Relaxed structures: Ag(111) on PbWO4(001) (scheelite structure)

The metal film is strained to fit the substrate, and the learned potential PET-MAD placed it. DFT then relaxed the substrate's upper half and the film's two nearest planes, with the rest of the film rigid.

The interface (68 Ag, 64 O, 16 Pb and 16 W atoms), relaxed in r2SCAN+rVV10:
164
Lattice="5.4524 5.4524 0 -10.9047 10.9047 0 0 0 31.4581" pbc="T T F"
O -0.926 1.806 5.535
O 0.745 4.11 5.5
O -6.378 7.258 5.535
O -0.926 7.258 5.535
O -4.708 9.562 5.5
O 0.745 9.562 5.5
O -6.378 12.71 5.535
O -4.708 15.014 5.5
W 0.048 2.879 6.525
Pb -2.641 5.586 6.462
Pb 2.811 5.586 6.462
W -5.404 8.331 6.525
W 0.048 8.331 6.525
Pb -8.093 11.039 6.462
Pb -2.641 11.039 6.462
W -5.404 13.784 6.525
O 1.441 1.945 7.264
O -4.011 7.397 7.264
O 1.441 7.398 7.264
O -4.011 12.85 7.264
O -1.116 3.741 7.633
O -6.568 9.194 7.633
O -1.116 9.194 7.633
O -6.568 14.646 7.633
O -1.188 6.348 8.341
O 4.264 6.348 8.341
O -6.641 11.8 8.341
O -1.188 11.8 8.341
O -4.071 4.74 8.387
O 1.381 4.74 8.387
O -9.524 10.192 8.387
O -4.071 10.192 8.387
W -5.432 5.449 9.331
W 0.021 5.449 9.331
W -10.884 10.901 9.331
W -5.432 10.901 9.331
Pb -2.675 2.765 9.351
Pb -8.127 8.217 9.351
Pb -2.675 8.217 9.351
Pb -8.127 13.67 9.351
O 0.785 1.264 10.332
O -0.785 4.189 10.332
O -4.668 6.716 10.332
O 0.785 6.716 10.332
O -6.237 9.641 10.332
O -0.785 9.641 10.332
O -4.668 12.168 10.332
O -6.237 15.094 10.332
O 1.961 4.235 11.42
O -3.49 4.258 11.445
O -1.93 6.675 11.449
O 3.515 6.686 11.413
O -8.958 9.683 11.441
O -7.4 12.111 11.431
O -3.501 9.706 11.454
O -1.939 12.109 11.453
Pb 0.021 2.734 12.363
W 2.743 5.461 12.444
Pb -5.437 8.181 12.374
Pb 0.032 8.194 12.376
Pb -5.45 13.625 12.373
W -2.706 5.465 12.489
W -8.174 10.899 12.473
W -2.716 10.907 12.502
O -1.431 4.61 13.446
O 4.008 4.623 13.416
O -3.961 6.347 13.447
O 1.486 6.308 13.418
O -6.914 10.033 13.434
O -9.441 11.753 13.437
O -1.447 10.03 13.451
O -3.98 11.787 13.456
O -1.367 1.868 14.3
O 1.423 3.613 14.307
O -6.881 7.235 14.283
O -1.373 7.291 14.308
O -4.001 9.126 14.277
O 1.487 9.146 14.272
O -6.891 12.698 14.284
O -4.051 14.52 14.301
W -2.623 2.852 15.173
W -2.676 8.236 15.163
W -8.217 13.557 15.191
W -2.766 13.561 15.166
Pb 5.424 5.427 15.384
Pb -5.41 5.489 15.402
Pb 0.086 5.512 15.395
Pb -5.479 10.87 15.395
O -1.807 4.034 16.205
O -3.487 7.103 16.239
O -7.415 9.24 16.246
O -1.876 9.396 16.222
O -9.033 12.373 16.218
O -3.574 12.396 16.218
O 3.491 3.785 16.27
O 2.033 7.181 16.264
Ag -1.66 4.889 18.721
Ag 4.146 5.558 18.739
Ag -1.962 9.718 18.735
Ag -9.343 11.331 18.722
Ag -3.575 11.966 18.726
Ag -0.051 2.652 18.751
Ag 2.86 3.002 18.809
Ag -4.561 4.562 18.758
Ag 1.202 5.199 18.754
Ag -6.133 6.823 18.758
Ag -3.281 7.127 18.751
Ag -0.386 7.442 18.756
Ag 2.489 7.76 18.788
Ag -7.711 9.104 18.762
Ag -4.852 9.405 18.76
Ag -6.428 11.664 18.761
Ag -5.156 14.231 18.762
Ag 0.016 1.003 21.124
Ag -1.601 3.24 21.12
Ag 1.291 3.562 21.132
Ag -3.197 5.485 21.114
Ag -0.325 5.803 21.128
Ag 2.574 6.119 21.122
Ag -4.796 7.737 21.131
Ag -1.925 8.056 21.108
Ag 0.963 8.369 21.134
Ag -9.273 9.673 21.116
Ag -6.396 9.984 21.14
Ag -3.506 10.312 21.111
Ag -0.639 10.618 21.133
Ag -8.001 12.226 21.117
Ag -5.105 12.558 21.131
Ag -2.232 12.874 21.106
Ag -6.713 14.796 21.143
Ag -1.538 1.598 23.489
Ag 1.349 1.919 23.489
Ag -3.141 3.843 23.489
Ag -0.255 4.164 23.489
Ag 2.632 4.485 23.489
Ag -4.745 6.088 23.489
Ag -1.858 6.409 23.489
Ag 1.028 6.73 23.489
Ag -6.348 8.334 23.489
Ag -3.462 8.654 23.489
Ag -0.575 8.975 23.489
Ag -7.952 10.579 23.489
Ag -5.066 10.899 23.489
Ag -2.179 11.22 23.489
Ag -6.669 13.145 23.489
Ag -3.783 13.465 23.489
Ag -5.386 15.71 23.489
Ag -0.148 2.56 25.842
Ag 2.739 2.881 25.842
Ag -1.751 4.806 25.842
Ag 1.135 5.126 25.842
Ag 4.022 5.447 25.842
Ag -6.242 6.73 25.842
Ag -3.355 7.051 25.842
Ag -0.468 7.371 25.842
Ag 2.418 7.692 25.842
Ag -7.845 8.975 25.842
Ag -4.959 9.296 25.842
Ag -2.072 9.617 25.842
Ag 0.814 9.937 25.842
Ag -9.449 11.22 25.842
Ag -6.562 11.541 25.842
Ag -3.676 11.862 25.842
Ag -5.279 14.107 25.842

The substrate's slab alone (64 O, 16 Pb and 16 W atoms), relaxed in r2SCAN+rVV10:
96
Lattice="5.4524 5.4524 0 -10.9047 10.9047 0 0 0 31.4581" pbc="T T F"
O -0.926 1.806 5.535
O 0.745 4.11 5.5
O -6.378 7.258 5.535
O -0.926 7.258 5.535
O -4.708 9.562 5.5
O 0.745 9.562 5.5
O -6.378 12.71 5.535
O -4.708 15.014 5.5
W 0.048 2.879 6.525
Pb -2.641 5.586 6.462
Pb 2.811 5.586 6.462
W -5.404 8.331 6.525
W 0.048 8.331 6.525
Pb -8.093 11.039 6.462
Pb -2.641 11.039 6.462
W -5.404 13.784 6.525
O 1.441 1.945 7.264
O -4.011 7.397 7.264
O 1.441 7.398 7.264
O -4.011 12.85 7.264
O -1.116 3.741 7.633
O -6.568 9.194 7.633
O -1.116 9.194 7.633
O -6.568 14.646 7.633
O -1.188 6.348 8.341
O 4.264 6.348 8.341
O -6.641 11.8 8.341
O -1.188 11.8 8.341
O -4.071 4.74 8.387
O 1.381 4.74 8.387
O -9.524 10.192 8.387
O -4.071 10.192 8.387
W -5.432 5.449 9.331
W 0.021 5.449 9.331
W -10.884 10.901 9.331
W -5.432 10.901 9.331
Pb -2.675 2.765 9.351
Pb -8.127 8.217 9.351
Pb -2.675 8.217 9.351
Pb -8.127 13.67 9.351
O 0.785 1.264 10.332
O -0.785 4.189 10.332
O -4.668 6.716 10.332
O 0.785 6.716 10.332
O -6.237 9.641 10.332
O -0.785 9.641 10.332
O -4.668 12.168 10.332
O -6.237 15.094 10.332
O -3.48 4.243 11.415
O 1.974 4.239 11.414
O -1.958 6.672 11.414
O 3.49 6.673 11.414
O -8.935 9.697 11.413
O -3.475 9.695 11.42
O -7.411 12.126 11.414
O -1.965 12.127 11.42
Pb 0.017 2.732 12.359
Pb -5.434 8.185 12.36
Pb 0.019 8.185 12.354
Pb -5.435 13.639 12.355
W -2.714 5.457 12.458
W 2.737 5.455 12.457
W -8.168 10.91 12.457
W -2.715 10.91 12.465
O -1.403 4.62 13.388
O 4.052 4.624 13.386
O -4.007 6.317 13.387
O 1.44 6.31 13.388
O -6.858 10.07 13.383
O -1.394 10.079 13.388
O -9.46 11.768 13.39
O -4.015 11.765 13.393
O 1.478 3.683 14.217
O -3.97 9.141 14.218
O 1.474 9.138 14.22
O -3.981 14.592 14.222
O -1.429 1.801 14.255
O -6.888 7.25 14.254
O -1.429 7.251 14.255
O -6.879 12.699 14.254
W -2.712 2.749 15.162
W 2.738 2.739 15.16
Pb 0.007 5.462 15.249
W -8.169 8.2 15.164
W -2.715 8.193 15.164
Pb -5.439 10.924 15.249
Pb -0.016 10.9 15.249
Pb 0.001 0.008 15.252
O -1.869 3.879 16.196
O 3.582 3.871 16.189
O -3.579 7.083 16.194
O 1.877 7.086 16.193
O -7.325 9.329 16.195
O -1.869 9.327 16.196
O -9.032 12.532 16.191
O -3.583 12.538 16.194

The substrate's slab alone (64 O, 16 Pb and 16 W atoms), relaxed in r2SCAN+rVV10:
96
Lattice="5.4524 5.4524 0 -10.9047 10.9047 0 0 0 31.4581" pbc="T T F"
O -0.926 1.806 5.535
O 0.745 4.11 5.5
O -6.378 7.258 5.535
O -0.926 7.258 5.535
O -4.708 9.562 5.5
O 0.745 9.562 5.5
O -6.378 12.71 5.535
O -4.708 15.014 5.5
W 0.048 2.879 6.525
Pb -2.641 5.586 6.462
Pb 2.811 5.586 6.462
W -5.404 8.331 6.525
W 0.048 8.331 6.525
Pb -8.093 11.039 6.462
Pb -2.641 11.039 6.462
W -5.404 13.784 6.525
O 1.441 1.945 7.264
O -4.011 7.397 7.264
O 1.441 7.398 7.264
O -4.011 12.85 7.264
O -1.116 3.741 7.633
O -6.568 9.194 7.633
O -1.116 9.194 7.633
O -6.568 14.646 7.633
O -1.188 6.348 8.341
O 4.264 6.348 8.341
O -6.641 11.8 8.341
O -1.188 11.8 8.341
O -4.071 4.74 8.387
O 1.381 4.74 8.387
O -9.524 10.192 8.387
O -4.071 10.192 8.387
W -5.432 5.449 9.331
W 0.021 5.449 9.331
W -10.884 10.901 9.331
W -5.432 10.901 9.331
Pb -2.675 2.765 9.351
Pb -8.127 8.217 9.351
Pb -2.675 8.217 9.351
Pb -8.127 13.67 9.351
O 0.785 1.264 10.332
O -0.785 4.189 10.332
O -4.668 6.716 10.332
O 0.785 6.716 10.332
O -6.237 9.641 10.332
O -0.785 9.641 10.332
O -4.668 12.168 10.332
O -6.237 15.094 10.332
O -3.488 4.238 11.387
O 1.965 4.238 11.387
O -1.978 6.665 11.445
O 3.474 6.665 11.445
O -8.94 9.691 11.387
O -3.488 9.691 11.387
O -7.431 12.118 11.445
O -1.978 12.118 11.445
Pb 0.038 2.748 12.35
Pb -5.415 8.201 12.35
Pb 0.038 8.201 12.35
Pb -5.415 13.653 12.35
W -2.727 5.43 12.467
W 2.726 5.43 12.467
W -8.179 10.882 12.467
W -2.727 10.882 12.467
O -1.356 4.669 13.376
O 4.097 4.669 13.376
O -3.976 6.35 13.409
O 1.477 6.35 13.409
O -6.808 10.121 13.376
O -1.356 10.121 13.376
O -9.428 11.802 13.409
O -3.976 11.802 13.409
O 1.581 3.751 14.092
O -3.871 9.204 14.092
O 1.581 9.204 14.092
O -3.871 14.656 14.092
O -1.336 1.883 14.386
O -6.788 7.336 14.386
O -1.336 7.336 14.386
O -6.788 12.788 14.386
W -2.69 2.847 15.162
W 2.762 2.847 15.162
W -8.143 8.299 15.162
W -2.69 8.299 15.162
Pb 0.061 0.1 15.258
Pb -5.391 5.552 15.258
Pb 0.061 5.552 15.258
Pb -5.391 11.004 15.258
O -1.951 4.034 16.206
O 3.501 4.034 16.206
O -3.647 7.234 16.169
O 1.805 7.234 16.169
O -7.404 9.487 16.206
O -1.951 9.487 16.206
O -9.099 12.686 16.169
O -3.647 12.686 16.169

The strained film alone (68 Ag atoms), relaxed in r2SCAN+rVV10:
68
Lattice="5.4524 5.4524 0 -10.9047 10.9047 0 0 0 31.4581" pbc="T T F"
Ag 0.279 2.556 18.428
Ag -4.212 4.481 18.428
Ag -1.325 4.801 18.428
Ag 1.561 5.122 18.428
Ag 4.448 5.443 18.428
Ag -5.815 6.726 18.428
Ag -2.929 7.046 18.428
Ag -0.042 7.367 18.428
Ag 2.845 7.688 18.428
Ag -7.419 8.971 18.428
Ag -4.532 9.291 18.428
Ag -1.646 9.612 18.428
Ag -9.023 11.216 18.428
Ag -6.136 11.537 18.428
Ag -3.249 11.857 18.428
Ag -7.74 13.782 18.428
Ag -4.853 14.102 18.428
Ag 0.343 0.904 20.805
Ag -1.261 3.149 20.805
Ag 1.626 3.469 20.805
Ag -2.865 5.394 20.805
Ag 0.022 5.715 20.805
Ag 2.909 6.035 20.805
Ag -4.468 7.639 20.805
Ag -1.582 7.96 20.805
Ag 1.305 8.28 20.805
Ag -8.958 9.563 20.805
Ag -6.072 9.884 20.805
Ag -3.185 10.205 20.805
Ag -0.299 10.525 20.805
Ag -7.676 12.129 20.805
Ag -4.789 12.45 20.805
Ag -1.902 12.771 20.805
Ag -6.393 14.695 20.805
Ag -1.201 1.51 23.161
Ag 1.686 1.83 23.161
Ag -2.804 3.755 23.161
Ag 0.082 4.075 23.161
Ag 2.969 4.396 23.161
Ag -4.408 6 23.161
Ag -1.522 6.321 23.161
Ag 1.365 6.641 23.161
Ag -6.012 8.245 23.161
Ag -3.125 8.566 23.161
Ag -0.239 8.886 23.161
Ag -7.615 10.49 23.161
Ag -4.729 10.811 23.161
Ag -1.842 11.132 23.161
Ag -6.332 13.056 23.161
Ag -3.446 13.377 23.161
Ag -5.05 15.622 23.161
Ag 0.189 2.472 25.514
Ag -4.301 4.396 25.514
Ag -1.415 4.717 25.514
Ag 1.472 5.038 25.514
Ag 4.358 5.358 25.514
Ag -5.905 6.641 25.514
Ag -3.018 6.962 25.514
Ag -0.132 7.283 25.514
Ag 2.755 7.604 25.514
Ag -7.508 8.886 25.514
Ag -4.622 9.207 25.514
Ag -1.735 9.528 25.514
Ag -9.112 11.132 25.514
Ag -6.226 11.452 25.514
Ag -3.339 11.773 25.514
Ag -7.829 13.697 25.514
Ag -4.943 14.018 25.514
